Relaxed point defects in AgPS (Pnma)

Each is one defect in a periodic cell, named by the atoms that it adds and removes. Nearby atoms may have rearranged, and its site needn't be the most stable one. Unless it was free, the lattice is the bulk crystal's, which may come from another functional.

One interstitial P atom (Ag24P25S24, charge +2, atomic moments summing to 0.7 μB), loosely relaxed in r2SCAN:
73
Lattice="0 0 -11.7556 -11.9916 0 0 0 10.6242 -5.8778" pbc="T T T"
S -7.913 8.054 -16.121
P -11.957 7.859 -15.44
Ag -4.271 8.066 -15.235
Ag -7.821 6.309 -14.189
Ag -7.749 9.724 -14.184
P -0.037 6.144 -13.955
P -11.907 9.651 -13.893
S -4.103 9.823 -13.351
S -4.2 6.268 -13.282
S -10.147 6.087 -13.123
S -10.028 9.617 -13.06
S -3.989 2.94 -12.841
P -6.115 6.311 -12.494
P -6.008 9.812 -12.535
P -6.062 2.763 -12.383
Ag -1.812 6.497 -12.383
Ag -1.744 9.701 -12.332
Ag -1.179 1.722 -12.176
Ag -10.278 0.96 -11.292
Ag -10.35 4.196 -11.317
Ag -10.234 7.805 -11.221
P -6.073 0.922 -10.981
P -6.191 4.556 -10.967
P -5.998 8.064 -11.021
P -3.056 2.864 -10.926
S -2.012 4.757 -10.323
S -1.902 8.039 -10.336
S -1.764 0.33 -10.17
S -7.951 0.971 -10.168
S -8.068 4.514 -10.16
S -7.893 8.043 -10.203
P -0.038 4.328 -9.62
P -11.971 7.875 -9.59
P -11.855 0.742 -9.466
Ag -4.287 1.015 -9.365
Ag -4.507 4.546 -9.266
Ag -4.296 8.157 -9.296
Ag -7.783 2.699 -8.25
Ag -7.824 6.304 -8.262
Ag -7.778 9.74 -8.284
P -0.077 2.585 -8.095
P -0.064 6.112 -8.121
P -11.98 9.642 -8.13
S -4.168 6.324 -7.455
S -4.144 2.751 -7.403
S -10.175 2.662 -7.277
S -10.181 6.163 -7.278
S -4.108 9.966 -7.349
S -10.12 9.733 -7.239
P -6.039 2.723 -6.593
P -6.071 6.278 -6.626
P -6.055 9.81 -6.621
Ag -1.724 9.381 -6.469
Ag -1.786 2.653 -6.445
Ag -1.8 6.067 -6.443
Ag -10.148 0.836 -5.391
Ag -10.274 7.928 -5.383
Ag -10.278 4.398 -5.328
P -5.969 0.942 -5.157
P -6.005 8.041 -5.154
P -6.026 4.52 -5.143
S -1.83 0.879 -4.561
S -1.945 4.295 -4.478
S -1.883 7.733 -4.469
S -7.845 0.938 -4.301
S -7.915 4.504 -4.313
P -11.924 0.772 -3.765
P -0.048 4.357 -3.683
Ag -4.15 0.614 -3.613
Ag -4.232 4.876 -3.589
Ag -7.521 2.71 -2.49
P -11.887 2.524 -2.278
S -9.963 2.617 -1.539

One interstitial P atom (Ag24P25S24, charge -2, atomic moments summing to 0.5 μB), relaxed in r2SCAN:
73
Lattice="0 0 -11.7556 -11.9916 0 0 0 10.6242 -5.8778" pbc="T T T"
S -1.983 8.101 -16.05
S -7.967 7.973 -15.991
P -0.07 7.904 -15.249
Ag -4.365 7.986 -15.154
Ag -7.84 6.105 -14.073
Ag -7.835 9.747 -14.081
P -0.206 6.03 -14.008
P -0.077 9.551 -13.847
S -4.166 6.188 -13.277
S -3.927 2.662 -13.188
S -10.295 6.209 -13.166
S -4.122 9.711 -13.228
S -10.12 9.585 -13.042
P -6.036 9.758 -12.458
P -5.821 2.667 -12.359
P -6.044 6.2 -12.431
Ag -1.433 2.707 -12.322
Ag -9.323 4.123 -12.195
Ag -1.771 6.023 -12.153
Ag -1.751 9.201 -12.195
Ag -9.361 1.338 -12.133
Ag -10.353 7.882 -11.139
P -11.185 2.874 -11.001
P -6.053 8.009 -10.955
P -5.88 0.859 -10.916
P -5.9 4.497 -10.924
S -1.755 0.942 -10.382
S -7.807 0.892 -10.19
S -7.823 4.435 -10.196
S -1.934 4.405 -10.191
S -1.968 7.797 -10.144
S -7.938 7.996 -10.113
P -11.731 1.168 -9.695
P -11.94 4.344 -9.519
P -0.033 7.929 -9.416
Ag -4.05 0.807 -9.328
Ag -4.363 7.98 -9.259
Ag -4.227 4.658 -9.231
Ag -7.873 2.628 -8.247
Ag -7.793 6.161 -8.237
Ag -7.877 9.827 -8.17
P -0.155 9.767 -8.112
P -0.017 2.668 -8.008
P -0.04 6.31 -7.93
S -4.195 2.671 -7.492
S -4.174 9.773 -7.417
S -4.142 6.273 -7.281
S -10.09 6.332 -7.173
S -10.277 9.791 -7.186
S -10.129 2.668 -7.115
P -6.061 2.655 -6.62
P -6.044 9.766 -6.553
P -6.064 6.203 -6.543
Ag -1.827 2.602 -6.446
Ag -1.735 6.594 -6.282
Ag -1.773 9.791 -6.322
Ag -10.298 0.738 -5.391
Ag -10.308 4.545 -5.359
Ag -10.377 7.962 -5.21
P -5.998 0.908 -5.119
P -6.017 4.429 -5.095
P -6.078 7.974 -5.066
S -2.081 0.723 -4.687
S -2.098 4.502 -4.678
S -7.894 0.902 -4.306
S -7.907 4.409 -4.277
P -0.178 0.748 -3.892
P -0.201 4.378 -3.883
Ag -4.262 1.034 -3.423
Ag -4.286 4.362 -3.398
P -0.136 2.574 -2.587
S -10.073 2.658 -2.6
Ag -7.421 2.595 -2.369

One interstitial S atom (Ag24P24S25, charge +2), loosely relaxed in r2SCAN:
73
Lattice="0 0 -11.7556 -11.9916 0 0 0 10.6242 -5.8778" pbc="T T T"
S -7.889 8.119 -16.18
P -0.003 7.979 -15.464
Ag -4.226 7.978 -15.214
Ag -7.7 6.326 -14.219
P -0.012 6.209 -14.025
Ag -7.788 9.376 -14.028
P -0.012 9.731 -13.962
S -4.061 6.166 -13.309
S -10.092 6.241 -13.224
S -4.108 9.66 -13.249
S -10.109 9.77 -13.134
P -5.93 2.627 -12.564
P -5.964 6.233 -12.539
P -6.014 9.722 -12.455
Ag -1.731 2.704 -12.315
Ag -1.683 6.132 -12.304
Ag -1.719 9.702 -12.295
Ag -10.665 0.711 -11.493
Ag -10.597 4.488 -11.467
Ag -10.248 7.962 -11.264
P -5.688 0.857 -11.094
P -5.907 4.452 -11.073
P -5.938 7.947 -11.004
S -8.635 2.337 -10.698
S -1.873 0.888 -10.403
S -1.923 4.393 -10.365
S -1.868 7.905 -10.428
S -7.924 4.387 -10.304
S -7.868 7.748 -10.23
S -7.349 1.061 -9.775
P -0.024 4.429 -9.55
P -11.975 7.957 -9.596
P -0.005 0.875 -9.537
Ag -4.188 7.944 -9.367
Ag -4.106 0.731 -9.254
Ag -4.262 4.489 -9.332
Ag -7.658 9.588 -8.352
P -0.018 9.743 -8.155
P -0.051 2.672 -8.076
P -0.015 6.228 -8.094
Ag -7.766 6.367 -8.139
Ag -7.947 3.417 -7.839
S -4.202 2.635 -7.493
S -4.044 9.736 -7.502
S -4.092 6.202 -7.419
S -10.074 9.71 -7.396
S -10.193 2.625 -7.169
S -10.123 6.182 -7.237
P -5.931 9.686 -6.67
P -6.033 2.723 -6.552
P -5.964 6.19 -6.561
Ag -1.847 2.641 -6.482
Ag -1.732 6.274 -6.437
Ag -1.692 9.766 -6.431
Ag -10.295 8.03 -5.402
Ag -10.23 0.818 -5.305
Ag -10.164 4.421 -5.304
P -6.018 0.898 -5.135
P -5.922 4.458 -5.069
P -5.939 7.994 -5.141
S -1.929 0.859 -4.583
S -1.883 4.436 -4.617
S -1.897 7.989 -4.522
S -7.9 0.799 -4.286
S -7.831 4.46 -4.249
P -0.044 0.88 -3.752
P -0.009 4.435 -3.762
Ag -4.238 0.89 -3.527
Ag -4.14 4.482 -3.486
Ag -7.724 2.607 -2.447
P -0.089 2.679 -2.319
S -4.059 2.655 -1.637
S -10.183 2.655 -1.509

One interstitial S atom (Ag24P24S25, charge -2), loosely relaxed in r2SCAN:
73
Lattice="0 0 -11.7556 -11.9916 0 0 0 10.6242 -5.8778" pbc="T T T"
S -1.941 8.149 -16.142
S -7.91 7.959 -15.995
P -0.056 7.901 -15.289
Ag -4.275 7.925 -15.179
P -0.215 6.021 -14.051
Ag -7.858 6.094 -14.081
Ag -7.859 9.786 -14.104
P -0.094 9.489 -13.852
S -4.186 6.157 -13.261
S -3.963 2.642 -13.206
S -10.301 6.244 -13.213
S -4.128 9.676 -13.247
S -10.135 9.601 -13.054
P -6.044 9.725 -12.493
P -5.866 2.609 -12.398
P -6.077 6.162 -12.439
Ag -9.233 1.2 -12.345
Ag -1.502 2.799 -12.326
Ag -1.766 5.991 -12.198
Ag -1.782 9.214 -12.204
Ag -9.726 4.528 -11.586
S -11.065 2.403 -11.13
Ag -10.382 7.894 -11.15
P -6.061 7.977 -10.981
P -5.868 0.829 -10.932
P -5.923 4.44 -10.935
S -7.819 0.846 -10.286
S -1.823 1.051 -10.29
S -1.836 4.422 -10.188
S -1.997 7.779 -10.168
S -7.787 4.372 -10.062
S -7.951 7.965 -10.148
P -11.822 1.315 -9.575
P -11.938 4.72 -9.367
P -0.079 8.008 -9.436
Ag -4.112 0.805 -9.297
Ag -4.187 4.548 -9.29
Ag -4.374 8.047 -9.292
Ag -7.871 2.426 -8.237
Ag -7.813 6.224 -8.231
Ag -7.77 9.834 -8.223
P -0.131 9.831 -8.106
P -0.036 2.937 -7.993
P -0.091 6.394 -7.887
S -4.186 2.649 -7.462
S -4.186 6.24 -7.377
S -4.089 9.745 -7.385
S -10.215 9.636 -7.315
S -10.136 6.258 -7.165
S -10.13 2.706 -7.147
P -6.065 2.608 -6.622
P -6.077 6.185 -6.557
P -5.982 9.733 -6.568
Ag -1.827 2.668 -6.408
Ag -1.862 6.508 -6.301
Ag -1.68 10.011 -6.28
Ag -10.332 0.777 -5.441
Ag -10.256 4.494 -5.315
Ag -10.309 7.923 -5.203
P -5.99 0.861 -5.139
P -6.01 4.398 -5.114
P -6.02 7.935 -5.069
S -2.016 0.736 -4.679
S -2.111 4.532 -4.615
S -7.916 0.853 -4.391
S -7.881 4.377 -4.257
P -0.116 0.8 -3.859
P -0.185 4.368 -3.881
Ag -4.244 0.97 -3.447
Ag -4.317 4.343 -3.392
Ag -7.405 2.436 -2.452
P -0.09 2.616 -2.544
S -10.047 2.86 -2.423

One interstitial S atom (Ag24P24S25, charge +1, atomic moments summing to 0.7 μB), relaxed in r2SCAN:
73
Lattice="0 0 -11.7556 -11.9916 0 0 0 10.6242 -5.8778" pbc="T T T"
S -7.909 8.104 -16.227
P -0.007 7.953 -15.444
Ag -4.256 8.043 -15.226
Ag -7.74 6.326 -14.215
Ag -7.793 9.352 -14.058
P -0.03 6.19 -13.981
P -0.027 9.717 -13.962
S -4.103 6.232 -13.346
S -10.199 2.58 -13.164
S -10.113 6.201 -13.183
S -4.116 9.712 -13.244
S -10.115 9.771 -13.155
P -5.967 2.658 -12.508
P -5.998 6.224 -12.533
P -6.025 9.722 -12.456
Ag -1.785 2.713 -12.336
Ag -1.758 6.113 -12.321
Ag -1.724 9.725 -12.286
Ag -10.602 0.4 -11.429
Ag -10.307 4.402 -11.328
Ag -10.212 7.956 -11.264
P -5.547 0.873 -11.118
P -5.949 4.497 -11.038
P -5.965 7.976 -10.997
S -8.739 1.731 -10.482
S -1.889 7.9 -10.452
S -1.86 0.87 -10.446
S -1.888 4.381 -10.377
S -7.872 4.624 -10.281
S -7.871 8.026 -10.189
S -7.072 0.958 -9.676
P -11.97 4.411 -9.585
P -11.989 7.942 -9.639
P -0.02 0.84 -9.546
Ag -4.204 7.874 -9.379
Ag -4.242 4.552 -9.345
Ag -4.009 0.829 -9.194
Ag -7.719 6.297 -8.266
Ag -7.626 9.823 -8.332
P -0.041 9.716 -8.185
P -0.042 2.674 -8.084
Ag -7.947 3.284 -8.07
P -0.003 6.205 -8.122
S -4.045 9.734 -7.574
S -4.207 2.711 -7.471
S -10.082 9.629 -7.479
S -4.086 6.218 -7.378
S -10.102 6.189 -7.293
S -10.209 2.681 -7.135
P -5.908 9.736 -6.676
P -6.08 2.745 -6.602
P -5.994 6.227 -6.594
Ag -1.837 2.665 -6.477
Ag -1.728 9.694 -6.46
Ag -1.689 6.238 -6.425
Ag -10.33 7.975 -5.419
Ag -10.269 0.826 -5.337
Ag -10.186 4.515 -5.301
P -6.043 0.941 -5.16
P -5.951 8.018 -5.165
P -5.976 4.482 -5.098
S -1.938 0.871 -4.57
S -1.877 4.427 -4.574
S -1.902 7.968 -4.508
S -7.932 0.937 -4.332
S -7.862 4.477 -4.243
P -0.047 0.886 -3.743
P -11.988 4.432 -3.721
Ag -4.274 0.965 -3.538
Ag -4.19 4.505 -3.514
Ag -7.785 2.621 -2.359
P -0.071 2.664 -2.269
S -4.105 2.711 -1.644

One interstitial S atom (Ag24P24S25, charge -1, atomic moments summing to 0.4 μB), loosely relaxed in r2SCAN:
73
Lattice="0 0 -11.7556 -11.9916 0 0 0 10.6242 -5.8778" pbc="T T T"
S -7.881 7.999 -16.107
P -11.95 7.893 -15.379
Ag -4.2 7.971 -15.245
Ag -7.758 9.782 -14.22
Ag -7.904 6.257 -14.113
P -0.042 9.685 -14.003
P -0.081 6.139 -13.947
S -4.204 6.163 -13.35
S -4.123 9.672 -13.242
S -10.106 9.766 -13.216
S -10.217 6.254 -13.033
P -5.872 2.621 -12.475
P -6.085 6.187 -12.504
P -6.046 9.726 -12.503
Ag -1.84 6.152 -12.311
Ag -1.695 9.664 -12.265
Ag -1.493 2.535 -12.146
Ag -10.294 4.313 -11.184
Ag -10.321 8.12 -11.224
P -5.836 0.869 -11.006
P -5.99 4.445 -11.004
P -6.046 7.97 -11.014
S -10.84 1.448 -10.533
S -1.889 4.413 -10.361
S -1.98 7.907 -10.386
S -7.762 0.902 -10.323
S -2.042 0.94 -10.157
S -7.893 4.41 -10.203
S -7.939 7.97 -10.185
P -0.087 8.09 -9.579
P -0.029 4.623 -9.47
Ag -4.228 4.537 -9.368
Ag -4.312 7.979 -9.349
Ag -4.331 0.83 -9.187
P -0.235 1.089 -9.194
Ag -7.907 2.597 -8.294
Ag -7.791 6.173 -8.282
Ag -7.603 9.762 -8.335
P -0.095 6.374 -8.07
P -0.089 9.822 -8.13
P -0.166 2.981 -7.923
S -10.148 9.419 -7.516
S -4.02 9.74 -7.461
S -4.214 2.693 -7.439
S -4.147 6.213 -7.412
S -10.18 6.121 -7.293
S -10.232 2.713 -7.172
P -6.113 2.645 -6.634
P -6.05 6.19 -6.609
P -5.904 9.738 -6.625
Ag -1.785 6.365 -6.364
Ag -1.925 2.893 -6.29
Ag -1.657 9.991 -6.3
Ag -10.322 0.811 -5.422
Ag -10.274 7.821 -5.351
Ag -10.271 4.442 -5.273
P -6.01 0.893 -5.164
P -6.042 4.414 -5.133
P -5.968 7.952 -5.134
S -1.908 0.904 -4.555
S -1.846 8.092 -4.482
S -7.926 0.876 -4.388
S -1.973 4.604 -4.403
S -7.905 4.437 -4.249
P -0.004 0.901 -3.73
P -0.053 4.405 -3.658
Ag -4.26 1.003 -3.48
Ag -4.333 4.312 -3.447
Ag -7.516 2.512 -2.457
P -0.007 2.639 -2.27
S -10.028 2.934 -1.737
S -3.957 2.66 -1.482
Ag -9.161 0.807 -0.659

Ag in place of one P atom (Ag25P23S24, charge +2), loosely relaxed in r2SCAN:
72
Lattice="0 0 -11.7556 -11.9916 0 0 0 10.6242 -5.8778" pbc="T T T"
S -1.847 8.015 -16.179
S -7.887 7.989 -16.115
P -11.94 7.842 -15.378
Ag -4.24 7.952 -15.217
Ag -7.705 6.26 -14.178
Ag -7.74 9.593 -14.125
P 0.001 6.077 -13.943
P -11.965 9.405 -13.809
S -4.092 6.224 -13.276
S -4.116 9.757 -13.337
S -10.083 6.232 -13.167
S -10.174 2.817 -13.143
S -10.068 9.658 -13.055
P -6.007 2.651 -12.457
P -6.003 6.212 -12.48
P -5.991 9.734 -12.477
Ag -1.799 2.753 -12.31
Ag -1.734 6.01 -12.286
Ag -1.811 9.58 -12.252
Ag -9.443 0.87 -11.807
Ag -10.268 4.6 -11.207
Ag -10.117 7.882 -11.166
P -5.979 4.445 -11.007
P -5.937 7.969 -10.988
P -5.936 0.89 -10.935
S -1.955 0.958 -10.632
S -1.869 7.876 -10.393
S -1.899 4.407 -10.287
S -7.898 4.418 -10.23
S -7.811 7.989 -10.112
S -7.8 0.899 -10.024
P -11.97 8.028 -9.584
P -11.976 4.565 -9.527
Ag -4.063 0.891 -9.401
Ag -4.291 4.506 -9.304
Ag -4.205 7.913 -9.312
Ag -0.109 0.872 -9.152
Ag -7.678 6.133 -8.3
Ag -7.788 2.802 -8.22
Ag -7.785 9.821 -8.214
P -0.011 6.299 -8.063
P -0.086 9.757 -8.104
P -0.037 2.985 -7.962
S -4.143 2.639 -7.464
S -4.125 9.738 -7.45
S -4.081 6.19 -7.375
S -10.082 6.138 -7.308
S -10.197 9.561 -7.252
S -10.142 2.692 -7.216
P -6.013 2.652 -6.595
P -5.995 6.19 -6.593
P -5.998 9.744 -6.583
Ag -1.845 2.852 -6.384
Ag -1.716 6.285 -6.353
Ag -1.787 9.722 -6.36
Ag -10.226 0.846 -5.38
Ag -10.124 4.511 -5.315
Ag -10.248 7.741 -5.32
P -5.967 0.887 -5.121
P -5.96 4.428 -5.11
P -5.968 7.963 -5.13
S -1.839 0.886 -4.6
S -1.892 4.49 -4.467
S -7.875 0.886 -4.316
S -7.834 4.406 -4.241
P -11.966 0.887 -3.701
P -11.962 4.367 -3.712
Ag -4.173 0.871 -3.498
Ag -4.261 4.511 -3.421
Ag -7.778 2.547 -2.347
P -0.069 2.662 -2.233
S -4.15 2.665 -1.595

Ag in place of one P atom (Ag25P23S24, charge -2), loosely relaxed in r2SCAN:
72
Lattice="0 0 -11.7556 -11.9916 0 0 0 10.6242 -5.8778" pbc="T T T"
S -7.873 7.971 -16.066
S -1.817 8.063 -16.101
P -11.908 7.88 -15.297
Ag -4.239 8.025 -15.208
Ag -7.687 6.177 -14.151
Ag -7.732 9.637 -14.078
P -11.852 9.62 -13.958
P -0.005 6.095 -13.939
S -4.034 9.761 -13.274
S -10.065 6.252 -13.185
S -4.064 6.252 -13.225
S -10.235 2.816 -13.131
S -9.987 9.676 -12.988
P -6.088 2.641 -12.475
P -5.985 6.195 -12.467
P -5.935 9.728 -12.478
Ag -1.774 2.79 -12.329
Ag -1.594 9.611 -12.291
Ag -1.655 5.949 -12.191
Ag -9.856 0.932 -11.507
Ag -10.273 4.672 -11.193
Ag -10.158 7.893 -11.155
P -5.983 4.416 -11.011
P -5.934 7.954 -10.978
P -6.013 0.885 -10.942
S -2.211 0.857 -10.885
S -1.85 7.859 -10.393
S -1.822 4.315 -10.2
S -7.883 4.413 -10.201
S -7.894 0.877 -10.062
S -7.805 7.984 -10.106
P -11.945 7.998 -9.566
Ag -0.279 0.89 -9.506
Ag -4.152 0.908 -9.366
P -11.894 4.523 -9.436
Ag -4.253 4.444 -9.329
Ag -4.178 7.805 -9.337
Ag -7.69 6.126 -8.271
Ag -7.716 2.691 -8.21
Ag -7.931 9.867 -8.202
P -11.83 2.78 -8.102
P -11.983 6.318 -8.077
P -0.136 9.726 -8.144
S -4.287 9.684 -7.549
S -4.032 2.635 -7.409
S -4.059 6.149 -7.344
S -10.066 6.18 -7.285
S -10.275 9.64 -7.206
S -9.971 2.744 -7.118
P -5.93 2.657 -6.609
P -5.982 6.184 -6.585
P -6.108 9.742 -6.602
Ag -1.594 2.816 -6.451
Ag -1.866 9.587 -6.528
Ag -1.645 6.44 -6.327
Ag -10.319 0.891 -5.377
Ag -10.166 4.464 -5.261
Ag -10.265 7.741 -5.28
P -5.935 0.891 -5.118
P -5.926 4.443 -5.102
P -5.977 7.984 -5.132
S -1.856 0.897 -4.603
S -1.857 4.514 -4.524
S -7.865 0.88 -4.365
S -7.804 4.398 -4.246
P -0.002 0.885 -3.674
P -11.96 4.392 -3.68
Ag -4.136 0.934 -3.498
Ag -4.184 4.598 -3.443
Ag -7.884 2.467 -2.34
P -0.122 2.681 -2.261
S -4.245 2.71 -1.625

Ag in place of one P atom (Ag25P23S24, charge -1, atomic moments summing to 0.7 μB), loosely relaxed in r2SCAN:
72
Lattice="0 0 -11.7556 -11.9916 0 0 0 10.6242 -5.8778" pbc="T T T"
S -7.885 7.972 -16.078
S -1.837 8.038 -16.091
P -11.913 7.903 -15.305
Ag -4.269 8.012 -15.199
Ag -7.673 6.197 -14.163
Ag -7.745 9.625 -14.091
P 0.001 6.12 -13.931
P -11.892 9.611 -13.882
S -4.057 9.759 -13.291
S -10.214 2.858 -13.16
S -4.064 6.241 -13.24
S -10.062 6.257 -13.179
S -10.015 9.696 -12.99
P -6.062 2.64 -12.464
P -5.98 6.201 -12.466
P -5.952 9.734 -12.479
Ag -1.794 2.832 -12.321
Ag -1.685 9.627 -12.266
Ag -1.679 5.955 -12.213
Ag -9.568 0.913 -11.787
Ag -10.267 4.654 -11.191
Ag -10.156 7.883 -11.158
P -5.983 4.427 -11.009
P -5.94 7.964 -10.982
P -5.962 0.888 -10.931
S -2.186 0.863 -10.9
S -1.865 7.861 -10.402
S -1.837 4.339 -10.203
S -7.887 4.414 -10.204
S -7.858 0.877 -10.085
S -7.812 7.988 -10.107
P -11.964 7.983 -9.582
Ag -4.114 0.915 -9.353
Ag -0.4 0.882 -9.401
P -11.9 4.488 -9.45
Ag -4.272 4.448 -9.316
Ag -4.191 7.864 -9.335
Ag -7.698 6.129 -8.275
Ag -7.719 2.699 -8.228
Ag -7.86 9.859 -8.217
P -11.988 6.27 -8.068
P -0.119 9.714 -8.139
P -11.862 2.781 -8.036
S -4.228 9.69 -7.507
S -4.039 2.639 -7.414
S -4.07 6.159 -7.361
S -10.079 6.16 -7.268
S -10.238 9.579 -7.257
S -9.987 2.721 -7.131
P -5.939 2.657 -6.61
P -5.989 6.184 -6.589
P -6.07 9.745 -6.592
Ag -1.819 9.524 -6.467
Ag -1.658 2.835 -6.422
Ag -1.672 6.404 -6.333
Ag -10.297 0.899 -5.342
Ag -10.168 4.469 -5.268
Ag -10.27 7.78 -5.29
P -5.939 0.894 -5.123
P -5.938 4.441 -5.104
P -5.982 7.979 -5.132
S -1.868 0.902 -4.58
S -1.876 4.521 -4.5
S -7.866 0.883 -4.358
S -7.817 4.399 -4.243
P -0.012 0.886 -3.672
P -11.969 4.409 -3.688
Ag -4.171 0.909 -3.48
Ag -4.209 4.567 -3.442
Ag -7.833 2.486 -2.349
P -0.11 2.693 -2.248
S -4.215 2.703 -1.615

Ag in place of one S atom (Ag25P24S23, charge +1), relaxed in r2SCAN:
72
Lattice="0 0 -11.7556 -11.9916 0 0 0 10.6242 -5.8778" pbc="T T T"
S -7.916 8.161 -16.138
P -0.001 7.961 -15.431
Ag -4.266 7.965 -15.233
Ag -7.73 6.318 -14.211
P -0.011 6.203 -13.953
Ag -7.792 9.381 -13.97
P -0.006 9.728 -13.933
S -4.115 6.208 -13.287
S -4.097 9.738 -13.336
S -10.08 2.678 -13.162
S -10.098 6.225 -13.146
S -10.107 9.772 -13.1
P -5.956 2.601 -12.515
P -6.02 6.187 -12.49
P -5.96 9.719 -12.463
Ag -1.751 2.653 -12.305
Ag -1.741 6.157 -12.285
Ag -1.758 9.732 -12.288
Ag -10.613 0.873 -11.41
Ag -10.302 4.437 -11.258
Ag -10.2 7.926 -11.198
P -5.953 0.894 -11.059
P -5.976 4.378 -11.05
P -5.959 7.935 -10.99
S -1.89 4.387 -10.37
S -1.86 7.937 -10.396
S -1.865 0.876 -10.348
S -7.91 4.249 -10.264
S -7.854 7.921 -10.156
Ag -8.167 0.832 -10.07
P -11.989 4.431 -9.551
P -11.967 7.959 -9.562
P -11.986 0.885 -9.491
Ag -4.258 0.923 -9.363
Ag -4.265 4.457 -9.361
Ag -4.204 7.926 -9.355
Ag -7.734 6.065 -8.335
Ag -7.681 9.744 -8.305
P -0.004 2.69 -8.051
Ag -7.784 2.975 -8.126
P -0.012 6.215 -8.077
P -11.989 9.75 -8.092
S -4.063 9.702 -7.481
S -4.094 2.655 -7.448
S -4.122 6.172 -7.419
S -10.098 6.204 -7.271
S -10.072 9.743 -7.286
S -10.105 2.658 -7.217
P -5.964 2.658 -6.591
P -6.023 6.198 -6.616
P -5.948 9.793 -6.633
Ag -1.751 2.658 -6.4
Ag -1.748 6.234 -6.409
Ag -1.736 9.774 -6.416
Ag -10.307 7.946 -5.377
Ag -10.229 0.885 -5.315
Ag -10.202 4.474 -5.32
P -5.978 8.032 -5.169
P -5.966 0.886 -5.131
P -5.966 4.467 -5.115
S -1.877 0.866 -4.513
S -1.867 4.428 -4.513
S -1.894 7.978 -4.495
S -7.87 0.892 -4.335
S -7.86 4.485 -4.277
P -11.979 0.883 -3.687
P -11.97 4.432 -3.686
Ag -4.231 0.889 -3.469
Ag -4.219 4.506 -3.469
Ag -7.686 2.626 -2.431
P -0.002 2.668 -2.214
S -4.071 2.673 -1.616

Ag in place of one S atom (Ag25P24S23, charge -1), loosely relaxed in r2SCAN:
72
Lattice="0 0 -11.7556 -11.9916 0 0 0 10.6242 -5.8778" pbc="T T T"
S -7.749 8.243 -16.089
P -11.941 7.972 -15.425
Ag -4.158 7.895 -15.279
Ag -7.618 6.406 -14.245
P -11.945 6.181 -13.991
P -0.145 9.684 -13.913
Ag -8.049 10.013 -13.786
S -4.248 9.729 -13.412
S -4.049 6.214 -13.259
S -10.013 6.11 -13.245
S -10.133 2.619 -13.042
S -10.353 9.653 -12.898
P -5.957 2.624 -12.625
P -5.971 6.192 -12.484
P -6.069 9.732 -12.443
Ag -1.794 2.474 -12.27
Ag -1.642 6.199 -12.289
Ag -1.955 9.693 -12.305
Ag -10.765 0.645 -11.416
P -6.002 0.896 -11.238
Ag -10.129 4.491 -11.165
Ag -10.267 7.646 -11.216
P -5.943 4.345 -11.07
P -5.958 7.897 -10.997
Ag -8.214 0.395 -10.397
S -1.809 4.393 -10.436
S -1.856 7.926 -10.364
S -2.053 0.882 -10.183
S -7.883 7.849 -10.218
S -7.789 4.193 -10.137
P -0.097 0.837 -9.478
P -11.935 4.41 -9.546
P -11.96 7.888 -9.528
Ag -4.178 4.319 -9.413
Ag -4.215 7.905 -9.368
Ag -4.56 1.026 -9.341
Ag -7.726 2.181 -8.36
Ag -7.534 9.607 -8.381
Ag -7.826 6.112 -8.285
P -0.013 2.664 -8.098
P -11.922 9.756 -8.119
P -0.024 6.174 -8.047
S -4.14 6.118 -7.477
S -3.882 9.673 -7.53
S -4.136 2.636 -7.396
S -9.97 9.752 -7.388
S -10.084 2.719 -7.341
S -10.147 6.247 -7.161
P -5.803 9.777 -6.737
P -6.043 2.651 -6.587
P -6.031 6.219 -6.644
Ag -1.741 2.681 -6.418
Ag -1.8 6.136 -6.423
Ag -1.569 9.946 -6.337
Ag -10.181 1.072 -5.373
Ag -10.234 4.323 -5.34
Ag -10.16 8.167 -5.302
P -5.868 8.04 -5.232
P -5.977 0.905 -5.122
P -5.998 4.51 -5.142
S -1.806 7.962 -4.579
S -1.816 0.859 -4.542
S -1.874 4.396 -4.473
S -7.872 0.865 -4.283
S -7.894 4.542 -4.294
P -11.918 0.898 -3.7
P -11.963 4.397 -3.67
Ag -4.193 0.863 -3.503
Ag -4.258 4.596 -3.501
Ag -7.8 2.693 -2.441
P -0.014 2.636 -2.175
S -4.055 2.714 -1.702

P in place of one Ag atom (Ag23P25S24, charge +2), loosely relaxed in r2SCAN:
72
Lattice="0 0 -11.7556 -11.9916 0 0 0 10.6242 -5.8778" pbc="T T T"
S -7.814 8.114 -16.024
P -11.967 7.979 -15.371
Ag -4.139 7.978 -15.258
Ag -7.706 6.222 -14.188
Ag -7.874 9.707 -14.051
P -0.03 6.211 -13.892
P -0.091 9.724 -13.846
S -4.148 9.764 -13.382
S -4.094 6.185 -13.325
S -10.086 6.108 -13.135
S -10.174 9.734 -13.023
P -5.969 2.718 -12.565
P -5.988 6.208 -12.501
P -6.015 9.762 -12.51
Ag -1.645 2.446 -12.163
Ag -1.771 6.292 -12.234
Ag -1.873 9.614 -12.225
P -10.099 0.88 -12.005
P -6.245 0.896 -11.193
Ag -10.329 7.89 -11.229
P -5.982 7.978 -11.051
P -5.914 4.426 -11.008
Ag -10.135 4.669 -11.044
S -8.398 0.874 -10.763
S -1.815 4.405 -10.429
S -7.907 7.844 -10.292
S -1.925 7.951 -10.245
S -1.999 0.872 -10.142
S -7.795 4.263 -10.138
P -11.966 4.412 -9.499
P -0.009 7.925 -9.501
Ag -4.678 0.928 -9.357
P -0.06 0.877 -9.401
Ag -4.143 4.451 -9.378
Ag -4.337 8.119 -9.299
Ag -7.475 9.537 -8.473
Ag -7.717 6.141 -8.319
Ag -7.841 2.551 -8.224
P -11.986 9.788 -8.067
P -0.072 2.69 -7.982
P -0.032 6.203 -8.01
S -4.132 2.641 -7.489
S -4.114 6.225 -7.47
S -9.915 9.808 -7.429
S -10.087 6.326 -7.259
S -4.014 9.769 -7.33
S -10.144 2.705 -7.182
P -5.952 9.679 -6.665
P -6.007 2.62 -6.627
P -5.999 6.186 -6.631
Ag -1.843 2.77 -6.356
Ag -1.804 6.111 -6.366
Ag -1.578 9.967 -6.267
Ag -10.325 4.528 -5.359
Ag -10.172 0.926 -5.305
P -5.983 4.428 -5.172
Ag -10.151 7.716 -5.167
P -5.929 0.886 -5.144
P -5.923 7.978 -5.12
S -1.813 7.964 -4.552
S -1.85 0.866 -4.498
S -1.91 4.404 -4.375
S -7.904 4.544 -4.401
S -7.817 0.871 -4.284
P -11.954 0.889 -3.699
P 0.001 4.468 -3.62
Ag -4.207 0.873 -3.445
Ag -4.32 4.416 -3.429
Ag -7.533 2.793 -2.595
P -0.012 2.633 -2.175
S -9.944 2.638 -1.48
S -4.043 2.612 -1.508
